Relaxed structures: P63/mmc Mg(10-11) on I-42d MgSiAs2(100)

7 cells of Mg(10-11) on 2 of MgSiAs2(100), with [10-1-2] along [010]; the film is strained by +0.0% and −3.0% in the plane and +1.1% along its normal. The learned potential PET-MAD placed the film on the substrate, for up to three pairs of terminations. DFT then relaxed up to 6 Å on each side of the interface, with the rest of the substrate held and the rest of the film rigid, and the same atoms of each slab alone.

The interface (As64Mg102Si32), relaxed in r2SCAN+rVV10:
198
Lattice="-11.8016 0 0 -5.9008 -10.6697 0 0 0 48" pbc="T T F"
Si -12.526 -4.29 6.691
Si -6.625 -4.29 6.691
As -15.646 -9.112 8.174
As -9.745 -9.112 8.174
As -12.595 -6.031 8.183
As -6.694 -6.031 8.183
Mg -11.393 -0.286 8.291
Mg -5.493 -0.286 8.291
As -10.845 -4.222 8.401
As -4.944 -4.222 8.401
As -7.612 -1.64 8.476
As -1.711 -1.64 8.476
Si -14.75 -10.617 9.727
Si -8.849 -10.617 9.727
Mg -11.616 -8.06 9.723
Mg -5.715 -8.06 9.723
Mg -14.696 -5.394 9.723
Mg -8.795 -5.394 9.723
Si -11.929 -2.713 9.914
Si -6.028 -2.713 9.914
As -10.355 -1.327 11.03
As -4.454 -1.327 11.03
As -13.451 -9.322 11.25
As -7.55 -9.322 11.25
As -13.145 -4.052 11.365
As -7.244 -4.052 11.365
As -10.311 -6.659 11.486
As -4.41 -6.659 11.486
Si -14.752 -8.002 12.76
Si -8.851 -8.002 12.76
Si -11.802 -5.335 12.76
Si -5.901 -5.335 12.76
Mg -8.851 -2.667 12.76
Mg -2.95 -2.667 12.76
Mg -5.901 0 12.76
Mg 0 0 12.76
As -13.277 -6.669 14.022
As -7.376 -6.669 14.022
As -16.015 -9.336 14.235
As -10.114 -9.336 14.235
As -10.539 -4.001 14.235
As -4.638 -4.001 14.235
As -7.376 -1.334 14.448
As -1.475 -1.334 14.448
Mg -11.802 -8.002 15.71
Mg -5.901 -8.002 15.71
Mg -8.851 -5.335 15.71
Mg -2.95 -5.335 15.71
Si -11.802 -2.667 15.71
Si -5.901 -2.667 15.71
Si -8.851 0 15.71
Si -2.95 0 15.71
As -10.326 -1.334 16.973
As -4.426 -1.334 16.973
As -13.49 -9.336 17.186
As -7.589 -9.336 17.186
As -13.064 -4.001 17.186
As -7.163 -4.001 17.186
As -10.326 -6.669 17.398
As -4.426 -6.669 17.398
Si -14.752 -8.002 18.661
Si -8.851 -8.002 18.661
Si -11.802 -5.335 18.661
Si -5.901 -5.335 18.661
Mg -8.851 -2.667 18.661
Mg -2.95 -2.667 18.661
Mg -5.901 0 18.661
Mg 0 0 18.661
As -13.277 -6.669 19.923
As -7.376 -6.669 19.923
As -16.015 -9.336 20.136
As -10.114 -9.336 20.136
As -10.539 -4.001 20.136
As -4.638 -4.001 20.136
As -7.376 -1.334 20.349
As -1.475 -1.334 20.349
Mg -11.802 -8.002 21.611
Mg -5.901 -8.002 21.611
Mg -8.851 -5.335 21.611
Mg -2.95 -5.335 21.611
Si -11.802 -2.667 21.611
Si -5.901 -2.667 21.611
Si -8.851 0 21.611
Si -2.95 0 21.611
As -10.326 -1.334 22.874
As -4.426 -1.334 22.874
As -13.49 -9.336 23.086
As -7.589 -9.336 23.086
As -13.064 -4.001 23.086
As -7.163 -4.001 23.086
As -10.326 -6.669 23.299
As -4.426 -6.669 23.299
Si -14.752 -8.002 24.562
Si -8.851 -8.002 24.562
Si -11.802 -5.335 24.562
Si -5.901 -5.335 24.562
Mg -8.851 -2.667 24.562
Mg -2.95 -2.667 24.562
Mg -5.901 0 24.562
Mg 0 0 24.562
As -7.219 -6.846 25.777
As -13.309 -6.628 25.855
As -10.204 -9.209 26.042
As -16.036 -9.305 26.058
As -10.486 -4.023 26.068
As -4.71 -3.995 26.09
As -7.431 -1.294 26.157
As -1.581 -1.275 26.216
Mg -8.611 -5.575 27.433
Si -11.812 -2.565 27.432
Si -14.734 -10.667 27.485
Si -9.033 -10.626 27.465
Si -6.129 -2.691 27.484
Mg -11.806 -7.847 27.628
Mg -2.971 -5.272 27.583
Mg -5.883 -8.16 27.792
As -4.713 -1.248 28.697
As -10.393 -1.25 28.838
As -12.768 -4.127 28.997
As -13.595 -9.268 29.067
As -7.366 -3.858 29.139
As -7.799 -9.768 29.316
Mg -10.037 -3.898 29.259
Mg -2.323 -1.991 29.311
As -10.187 -6.682 29.423
Si -7.859 -7.349 29.477
Si -15.729 -8.322 29.72
As -4.048 -5.88 29.906
Mg -17.387 -10.244 30.814
Mg -11.619 -8.462 31.23
Mg -5.726 -4.088 31.195
Mg -5.602 -0.895 31.206
Mg -5.883 -7.151 31.419
Mg -11.676 -5.48 31.377
Mg -11.756 -2.482 31.377
Mg -8.466 -2.416 31.384
Mg -14.315 -10.037 31.596
Mg -2.649 -4.001 31.644
Mg -8.585 -5.565 31.653
Mg -8.561 -8.614 31.795
Mg -14.346 -7.01 31.793
Mg -2.493 -0.869 31.924
Mg -10.303 -0.916 33.629
Mg -10.364 -10.081 33.712
Mg -16.202 -8.577 33.731
Mg -10.279 -3.939 33.669
Mg -4.454 -2.502 33.664
Mg -10.314 -7.004 33.793
Mg -4.452 -5.53 33.78
Mg -7.182 -3.997 33.983
Mg -7.193 -0.962 33.972
Mg -7.063 -10.031 34.064
Mg -13.066 -8.553 34.073
Mg -13.065 -5.456 34.095
Mg -7.182 -7.005 34.158
Mg -13.044 -2.458 34.165
Mg -14.889 -10.056 36.153
Mg -8.988 -8.532 36.153
Mg -14.889 -7.008 36.153
Mg -8.988 -5.484 36.153
Mg -3.088 -3.959 36.153
Mg -8.988 -2.435 36.153
Mg -3.088 -0.911 36.153
Mg -11.745 -10.054 36.531
Mg -5.844 -8.529 36.531
Mg -11.745 -7.005 36.531
Mg -5.844 -5.481 36.531
Mg -11.745 -3.957 36.531
Mg -5.844 -2.432 36.531
Mg -11.745 -0.908 36.531
Mg -7.668 -10.054 38.598
Mg -13.569 -8.529 38.598
Mg -7.668 -7.005 38.598
Mg -13.569 -5.481 38.598
Mg -7.668 -3.957 38.598
Mg -1.768 -2.432 38.598
Mg -7.668 -0.908 38.598
Mg -16.335 -10.05 38.978
Mg -10.434 -8.525 38.978
Mg -4.533 -7.001 38.978
Mg -10.434 -5.477 38.978
Mg -4.533 -3.953 38.978
Mg -10.434 -2.429 38.978
Mg -4.533 -0.904 38.978
Mg -12.251 -10.051 41.084
Mg -6.35 -8.527 41.084
Mg -12.251 -7.002 41.084
Mg -6.35 -5.478 41.084
Mg -12.251 -3.954 41.084
Mg -6.35 -2.43 41.084
Mg -12.251 -0.905 41.084
Mg -9.086 -10.046 41.392
Mg -14.987 -8.522 41.392
Mg -9.086 -6.998 41.392
Mg -3.185 -5.473 41.392
Mg -9.086 -3.949 41.392
Mg -3.185 -2.425 41.392
Mg -9.086 -0.901 41.392

The strained slab of P63/mmc Mg(10-11) alone (Mg70), relaxed in r2SCAN+rVV10:
70
Lattice="-11.8016 0 0 -5.9008 -10.6697 0 0 0 24" pbc="T T F"
Mg -5.769 -10.061 6.95
Mg -11.67 -8.537 6.95
Mg -5.769 -7.013 6.95
Mg -11.67 -5.489 6.95
Mg -5.769 -3.964 6.95
Mg -11.67 -2.44 6.95
Mg -5.769 -0.916 6.95
Mg -14.407 -10.059 7.259
Mg -8.506 -8.535 7.259
Mg -14.407 -7.011 7.259
Mg -8.506 -5.487 7.259
Mg -2.606 -3.962 7.259
Mg -8.506 -2.438 7.259
Mg -2.606 -0.914 7.259
Mg -10.325 -10.062 9.365
Mg -16.226 -8.538 9.365
Mg -10.325 -7.013 9.365
Mg -4.424 -5.489 9.365
Mg -10.325 -3.965 9.365
Mg -4.424 -2.441 9.365
Mg -10.325 -0.917 9.365
Mg -7.187 -10.062 9.744
Mg -13.088 -8.537 9.744
Mg -7.187 -7.013 9.744
Mg -13.088 -5.489 9.744
Mg -7.187 -3.965 9.744
Mg -13.088 -2.44 9.744
Mg -7.187 -0.916 9.744
Mg -14.916 -10.065 11.811
Mg -9.015 -8.54 11.811
Mg -14.916 -7.016 11.811
Mg -9.015 -5.492 11.811
Mg -3.115 -3.968 11.811
Mg -9.015 -2.443 11.811
Mg -3.115 -0.919 11.811
Mg -11.771 -10.062 12.189
Mg -5.871 -8.538 12.189
Mg -11.771 -7.013 12.189
Mg -5.871 -5.489 12.189
Mg -11.771 -3.965 12.189
Mg -5.871 -2.441 12.189
Mg -11.771 -0.917 12.189
Mg -7.695 -10.062 14.256
Mg -13.596 -8.538 14.256
Mg -7.695 -7.013 14.256
Mg -13.596 -5.489 14.256
Mg -7.695 -3.965 14.256
Mg -1.794 -2.441 14.256
Mg -7.695 -0.916 14.256
Mg -16.362 -10.058 14.636
Mg -10.461 -8.534 14.636
Mg -4.56 -7.01 14.636
Mg -10.461 -5.485 14.636
Mg -4.56 -3.961 14.636
Mg -10.461 -2.437 14.636
Mg -4.56 -0.913 14.636
Mg -12.278 -10.059 16.742
Mg -6.377 -8.535 16.742
Mg -12.278 -7.011 16.742
Mg -6.377 -5.486 16.742
Mg -12.278 -3.962 16.742
Mg -6.377 -2.438 16.742
Mg -12.278 -0.914 16.742
Mg -9.113 -10.054 17.05
Mg -15.014 -8.53 17.05
Mg -9.113 -7.006 17.05
Mg -3.212 -5.482 17.05
Mg -9.113 -3.957 17.05
Mg -3.212 -2.433 17.05
Mg -9.113 -0.909 17.05

The interface (As64Mg102Si32), relaxed in r2SCAN+rVV10:
198
Lattice="-11.8016 0 0 -5.9008 -10.6697 0 0 0 50.4" pbc="T T F"
As -10.023 -3.092 7.673
As -4.122 -3.092 7.673
As -8.027 -1.505 7.927
As -2.126 -1.505 7.927
Si -11.822 -2.456 9.241
Si -5.922 -2.456 9.241
Si -15.15 -10.625 9.297
Si -9.249 -10.625 9.297
Mg -9.239 -4.81 9.434
Mg -3.338 -4.81 9.434
Mg -11.201 -8.868 9.615
Mg -5.3 -8.868 9.615
As -13.579 -9.343 10.586
As -7.679 -9.343 10.586
As -12.978 -4.078 10.583
As -7.077 -4.078 10.583
As -10.547 -1.243 10.806
As -4.646 -1.243 10.806
As -10.339 -6.702 10.871
As -4.439 -6.702 10.871
Si -14.719 -7.994 12.159
Si -8.818 -7.994 12.159
Si -11.809 -5.349 12.176
Si -5.909 -5.349 12.176
Mg -8.806 -2.692 12.162
Mg -2.905 -2.692 12.162
Mg -11.986 -10.506 12.328
Mg -6.085 -10.506 12.328
As -13.277 -6.669 13.451
As -7.376 -6.669 13.451
As -16.015 -9.336 13.664
As -10.114 -9.336 13.664
As -10.539 -4.001 13.664
As -4.638 -4.001 13.664
As -7.376 -1.334 13.876
As -1.475 -1.334 13.876
Mg -11.802 -8.002 15.139
Mg -5.901 -8.002 15.139
Mg -8.851 -5.335 15.139
Mg -2.95 -5.335 15.139
Si -11.802 -2.667 15.139
Si -5.901 -2.667 15.139
Si -8.851 0 15.139
Si -2.95 0 15.139
As -10.326 -1.334 16.401
As -4.426 -1.334 16.401
As -13.49 -9.336 16.614
As -7.589 -9.336 16.614
As -13.064 -4.001 16.614
As -7.163 -4.001 16.614
As -10.326 -6.669 16.827
As -4.426 -6.669 16.827
Si -14.752 -8.002 18.089
Si -8.851 -8.002 18.089
Si -11.802 -5.335 18.089
Si -5.901 -5.335 18.089
Mg -8.851 -2.667 18.089
Mg -2.95 -2.667 18.089
Mg -5.901 0 18.089
Mg 0 0 18.089
As -13.277 -6.669 19.352
As -7.376 -6.669 19.352
As -16.015 -9.336 19.564
As -10.114 -9.336 19.564
As -10.539 -4.001 19.564
As -4.638 -4.001 19.564
As -7.376 -1.334 19.777
As -1.475 -1.334 19.777
Mg -11.802 -8.002 21.04
Mg -5.901 -8.002 21.04
Mg -8.851 -5.335 21.04
Mg -2.95 -5.335 21.04
Si -11.802 -2.667 21.04
Si -5.901 -2.667 21.04
Si -8.851 0 21.04
Si -2.95 0 21.04
As -10.326 -1.334 22.302
As -4.426 -1.334 22.302
As -13.49 -9.336 22.515
As -7.589 -9.336 22.515
As -13.064 -4.001 22.515
As -7.163 -4.001 22.515
As -10.326 -6.669 22.728
As -4.426 -6.669 22.728
Si -14.752 -8.002 23.99
Si -8.851 -8.002 23.99
Si -11.802 -5.335 23.99
Si -5.901 -5.335 23.99
Mg -8.851 -2.667 23.99
Mg -2.95 -2.667 23.99
Mg -5.901 0 23.99
Mg 0 0 23.99
As -13.277 -6.669 25.253
As -7.376 -6.669 25.253
As -16.015 -9.336 25.465
As -10.114 -9.336 25.465
As -10.539 -4.001 25.465
As -4.638 -4.001 25.465
As -1.466 -1.337 25.633
As -7.37 -1.357 25.698
Mg -5.969 -8.091 26.927
Mg -11.754 -7.952 26.891
Mg -8.808 -5.277 26.925
Mg -14.68 -5.239 26.947
Si -11.786 -2.615 26.922
Si -2.962 -0.061 26.899
Si -8.842 -0.006 26.948
Si -5.915 -2.711 26.967
As -4.408 -1.406 28.219
As -13.417 -9.305 28.32
As -10.314 -1.334 28.256
As -7.631 -9.458 28.425
As -13.011 -3.878 28.45
As -4.437 -6.673 28.453
As -10.324 -6.581 28.535
As -7.158 -4.005 28.557
Si -9.017 -8.093 29.748
Si -14.659 -7.854 29.695
Mg -5.988 -0.055 29.817
Si -11.517 -5.043 29.91
Si -5.799 -5.509 29.967
Mg -2.773 -2.455 30.044
Mg -0.021 -0.023 30.016
Mg -9.275 -2.995 30.092
Mg -6.153 -2.935 30.841
As -13.351 -6.21 30.978
As -7.354 -6.997 31.051
As -15.537 -9.365 31.272
As -10.358 -9.262 31.274
Mg -11.076 -3.934 32.485
Mg -5.686 -8.4 32.645
Mg -11.431 -7.271 32.591
Mg -1.688 -1.204 32.601
Mg -4.726 -1.054 32.642
Mg -5.301 -5.159 32.693
Mg -10.597 -0.899 32.695
Mg -13.614 -10.38 32.809
Mg -2.389 -4.199 32.809
Mg -8.483 -5.657 33.01
Mg -8.183 -2.686 33.039
Mg -8.587 -8.868 33.128
Mg -14.534 -7.373 33.063
Mg -6.559 -10.262 35.048
Mg -12.391 -2.647 35.047
Mg -12.492 -8.749 35.119
Mg -12.468 -5.688 35.06
Mg -6.605 -7.17 35.151
Mg -6.578 -4.143 35.167
Mg -3.738 -2.676 35.248
Mg -6.505 -1.141 35.188
Mg -9.757 -7.243 35.431
Mg -3.804 -5.714 35.372
Mg -9.714 -4.184 35.428
Mg -9.714 -10.349 35.47
Mg -15.654 -8.805 35.466
Mg -9.601 -1.137 35.453
Mg -13.784 -10.298 37.537
Mg -7.883 -8.774 37.537
Mg -13.784 -7.249 37.537
Mg -7.883 -5.725 37.537
Mg -13.784 -4.201 37.537
Mg -7.883 -2.677 37.537
Mg -1.982 -1.152 37.537
Mg -16.928 -10.3 37.915
Mg -11.028 -8.776 37.915
Mg -5.127 -7.252 37.915
Mg -11.028 -5.728 37.915
Mg -5.127 -4.204 37.915
Mg -11.028 -2.679 37.915
Mg -5.127 -1.155 37.915
Mg -9.203 -10.3 39.982
Mg -15.104 -8.776 39.982
Mg -9.203 -7.252 39.982
Mg -3.302 -5.728 39.982
Mg -9.203 -4.204 39.982
Mg -3.302 -2.679 39.982
Mg -9.203 -1.155 39.982
Mg -12.338 -10.304 40.362
Mg -6.437 -8.78 40.362
Mg -12.338 -7.256 40.362
Mg -6.437 -5.732 40.362
Mg -12.338 -4.207 40.362
Mg -6.437 -2.683 40.362
Mg -12.338 -1.159 40.362
Mg -16.422 -10.303 42.468
Mg -10.522 -8.779 42.468
Mg -4.621 -7.255 42.468
Mg -10.522 -5.731 42.468
Mg -4.621 -4.206 42.468
Mg -10.522 -2.682 42.468
Mg -4.621 -1.158 42.468
Mg -7.785 -10.308 42.776
Mg -13.686 -8.784 42.776
Mg -7.785 -7.26 42.776
Mg -13.686 -5.735 42.776
Mg -7.785 -4.211 42.776
Mg -1.885 -2.687 42.776
Mg -7.785 -1.163 42.776
